Relaxed structures: Pm-3m LaCd(110) on P63/mmc InSe(0001)

7 cells of LaCd(110) on 11 of InSe(0001), with [1-11] along [1-100]; the film is strained by +4.4% and −2.1% in the plane and −1.6% along its normal. The learned potential PET-MAD placed the film on the substrate, for up to three pairs of terminations. DFT then relaxed up to 6 Å on each side of the interface, with the rest of the substrate held and the rest of the film rigid, and the same atoms of each slab alone.

The interface (35 Cd, 66 In, 35 La and 66 Se atoms), relaxed in r2SCAN+rVV10:
202
Lattice="0 6.9726 0 -22.141 -3.4863 0 0 0 50.4" pbc="T T F"
Se -22.135 -1.156 7.345
Se -18.109 -1.156 7.345
Se -14.083 -1.156 7.345
Se -10.058 -1.156 7.345
Se -20.122 2.33 7.345
Se -16.096 2.33 7.345
Se -12.07 2.33 7.345
Se -8.045 2.33 7.345
Se -4.019 2.33 7.345
Se -6.032 5.816 7.345
Se -2.006 5.816 7.345
In -20.122 -2.317 8.614
In -16.097 -2.317 8.614
In -22.135 1.17 8.614
In -18.11 1.17 8.614
In -14.084 1.17 8.614
In -10.058 1.17 8.614
In -6.033 1.17 8.614
In -2.007 1.17 8.614
In -12.071 4.656 8.614
In -8.045 4.656 8.614
In -4.02 4.656 8.614
In -20.128 -2.324 11.412
In -16.103 -2.324 11.412
In -18.115 1.162 11.412
In -14.09 1.162 11.412
In -10.064 1.162 11.412
In -6.038 1.162 11.412
In -2.013 1.162 11.412
In -12.077 4.648 11.412
In -8.051 4.648 11.412
In -4.026 4.648 11.412
In 0 4.648 11.412
Se -18.115 -1.162 12.68
Se -14.09 -1.162 12.68
Se -10.064 -1.162 12.68
Se -20.128 2.324 12.68
Se -16.103 2.324 12.68
Se -12.077 2.324 12.68
Se -8.051 2.324 12.68
Se -4.026 2.324 12.68
Se 0 2.324 12.68
Se -6.038 5.81 12.68
Se -2.013 5.811 12.68
Se -20.128 -2.324 15.809
Se -16.103 -2.324 15.809
Se -18.115 1.162 15.809
Se -14.09 1.162 15.809
Se -10.064 1.162 15.809
Se -6.038 1.162 15.809
Se -2.013 1.162 15.809
Se -12.077 4.648 15.809
Se -8.051 4.648 15.809
Se -4.026 4.648 15.809
Se 0 4.648 15.809
In -18.115 -1.162 17.077
In -14.09 -1.162 17.077
In -10.064 -1.162 17.077
In -20.128 2.324 17.077
In -16.103 2.324 17.077
In -12.077 2.324 17.077
In -8.051 2.324 17.077
In -4.026 2.324 17.077
In 0 2.324 17.077
In -6.038 5.81 17.077
In -2.013 5.811 17.077
In -18.115 -1.162 19.868
In -14.09 -1.162 19.868
In -10.064 -1.162 19.868
In -20.128 2.324 19.868
In -16.103 2.324 19.868
In -12.077 2.324 19.868
In -8.051 2.324 19.868
In -4.026 2.324 19.868
In 0 2.324 19.868
In -6.038 5.81 19.868
In -2.013 5.811 19.868
Se -20.128 -2.324 21.135
Se -16.103 -2.324 21.135
Se -18.115 1.162 21.135
Se -14.09 1.162 21.135
Se -10.064 1.162 21.135
Se -6.038 1.162 21.135
Se -2.013 1.162 21.135
Se -12.077 4.648 21.135
Se -8.051 4.648 21.135
Se -4.026 4.648 21.135
Se 0 4.648 21.135
Se -18.115 -1.162 24.264
Se -14.09 -1.162 24.264
Se -10.064 -1.162 24.264
Se -20.128 2.324 24.264
Se -16.103 2.324 24.264
Se -12.077 2.324 24.264
Se -8.051 2.324 24.264
Se -4.026 2.324 24.264
Se 0 2.324 24.264
Se -6.038 5.81 24.264
Se -2.013 5.811 24.264
In -16.12 -2.318 25.439
In -2.026 1.15 25.372
In -12.036 4.633 25.414
In -20.153 -2.289 25.547
In -14.077 1.183 25.451
In -6.03 1.178 25.51
In -8.045 4.631 25.483
In -0.043 4.666 25.463
In -18.134 1.153 25.593
In -4.056 4.661 25.84
In -10.007 1.181 25.877
In -1.639 0.394 28.055
In -21.529 0.606 28.092
In -16.141 -2.337 28.248
In -12.128 4.329 28.218
In -7.788 5.433 28.158
In -19.723 -2.745 28.272
In -5.776 0.658 28.279
In -14.329 1.025 28.273
In -18.825 1.541 28.297
In -9.176 1.247 29.083
In -4.38 4.896 29.104
Se -21.887 -1.793 29.544
Se -18.09 -0.921 29.472
Se -3.482 1.707 29.537
Se -16.292 2.338 29.606
Se -6.856 3.211 29.553
Se -14.056 -1.327 29.718
Se -10.153 5.231 29.69
Se -12.41 2.113 29.752
Se -1.259 5.165 29.761
La -21.021 0.389 31.422
Se -6.61 -0.025 31.608
Se -19.378 2.708 31.566
La -11.592 -0.057 31.735
La -1.701 0.426 31.726
La -5.058 2.388 31.913
La -14.411 3.051 31.886
La -8.238 4.615 31.879
La -17.616 -2.079 32.151
Cd -8.795 1.382 32.355
Cd -2.001 3.857 32.377
Cd -4.431 5.619 32.431
Cd -14.706 -0.47 32.492
Cd -17.231 1.256 32.469
Cd -11.273 3.476 32.566
Cd -20.92 -2.559 32.916
Cd -0.547 5.901 34.536
Cd -12.957 1.449 34.556
Cd -9.765 -1.13 34.679
Cd -3.333 0.757 34.718
Cd -6.723 3.526 34.736
Cd -19.205 -0.892 34.751
La -6.605 0.032 34.765
La -19.335 2.485 34.886
Cd -16.169 3.705 34.933
La -0.375 2.426 34.962
La -12.984 4.911 34.971
La -16.035 0.344 35.137
La -9.839 2.326 35.114
La -3.53 4.316 35.121
Cd -20.847 -2.813 37.666
La -17.684 -1.817 37.666
Cd -14.521 -0.821 37.666
La -11.358 0.175 37.666
La -20.847 0.673 37.666
Cd -8.195 1.171 37.666
Cd -17.684 1.67 37.666
La -5.032 2.168 37.666
La -14.521 2.666 37.666
Cd -1.869 3.164 37.666
Cd -11.358 3.662 37.666
La -8.195 4.658 37.666
Cd -5.032 5.654 37.666
La -1.869 6.65 37.666
La -6.607 -0.079 40.307
La -16.096 0.419 40.307
La -0.281 1.913 40.307
La -9.77 2.412 40.307
La -19.259 2.91 40.307
La -3.444 4.404 40.307
La -12.933 4.902 40.307
Cd -9.771 -1.067 40.496
Cd -19.26 -0.569 40.496
Cd -3.445 0.926 40.496
Cd -12.934 1.424 40.496
Cd -6.608 3.416 40.496
Cd -16.097 3.914 40.496
Cd -0.282 5.408 40.496
Cd -20.843 -2.817 42.927
Cd -14.517 -0.825 42.927
Cd -8.191 1.167 42.927
Cd -17.68 1.665 42.927
Cd -1.865 3.16 42.927
Cd -11.354 3.658 42.927
Cd -5.028 5.65 42.927
La -17.682 -1.821 43.095
La -11.356 0.171 43.095
La -20.845 0.669 43.095
La -5.03 2.164 43.095
La -14.519 2.662 43.095
La -8.193 4.654 43.095
La -1.867 6.646 43.095

The strained slab of Pm-3m LaCd(110) alone (35 Cd and 35 La atoms), relaxed in r2SCAN+rVV10:
70
Lattice="0 6.9726 0 -22.141 -3.4863 0 0 0 24" pbc="T T F"
La -17.706 -1.78 6.638
La -1.89 -0.289 6.641
La -11.38 0.208 6.646
La -5.053 2.193 6.648
La -14.54 2.695 6.649
La -8.216 4.688 6.643
Cd -20.865 -2.791 6.701
Cd -14.542 -0.793 6.698
La -20.867 0.696 6.653
Cd -8.217 1.2 6.692
Cd -17.706 1.704 6.688
Cd -1.894 3.197 6.693
Cd -11.379 3.694 6.697
Cd -5.051 5.679 6.701
Cd -9.795 -1.039 9.231
Cd -19.278 -0.557 9.239
Cd -3.466 0.95 9.236
Cd -12.956 1.451 9.237
Cd -6.633 3.456 9.232
Cd -16.127 3.959 9.229
Cd -0.311 5.449 9.232
La -12.961 -2.035 9.33
La -6.633 -0.034 9.328
La -16.122 0.469 9.325
La -0.306 1.958 9.327
La -9.797 2.448 9.328
La -19.287 2.938 9.329
La -3.469 4.439 9.331
Cd -20.872 -2.784 12.011
La -17.709 -1.788 12.011
Cd -14.546 -0.792 12.011
La -1.893 -0.294 12.011
La -11.383 0.204 12.011
La -20.872 0.702 12.011
Cd -8.22 1.2 12.011
Cd -17.709 1.699 12.011
La -5.057 2.197 12.011
La -14.546 2.695 12.011
Cd -1.893 3.193 12.011
Cd -11.383 3.691 12.011
La -8.22 4.687 12.011
Cd -5.057 5.683 12.011
La -6.631 -0.05 14.652
La -16.12 0.448 14.652
La -0.306 1.942 14.652
La -9.794 2.441 14.652
La -19.283 2.939 14.652
La -3.469 4.433 14.652
La -12.957 4.931 14.652
Cd -9.795 -1.038 14.841
Cd -19.284 -0.54 14.841
Cd -3.469 0.955 14.841
Cd -12.958 1.453 14.841
Cd -6.632 3.445 14.841
Cd -16.121 3.943 14.841
Cd -0.306 5.437 14.841
Cd -20.868 -2.788 17.272
Cd -14.542 -0.796 17.272
Cd -8.216 1.196 17.272
Cd -17.705 1.694 17.272
Cd -1.89 3.189 17.272
Cd -11.379 3.687 17.272
Cd -5.053 5.679 17.272
La -17.706 -1.792 17.44
La -1.891 -0.298 17.44
La -11.38 0.2 17.44
La -20.869 0.698 17.44
La -5.054 2.193 17.44
La -14.543 2.691 17.44
La -8.217 4.683 17.44
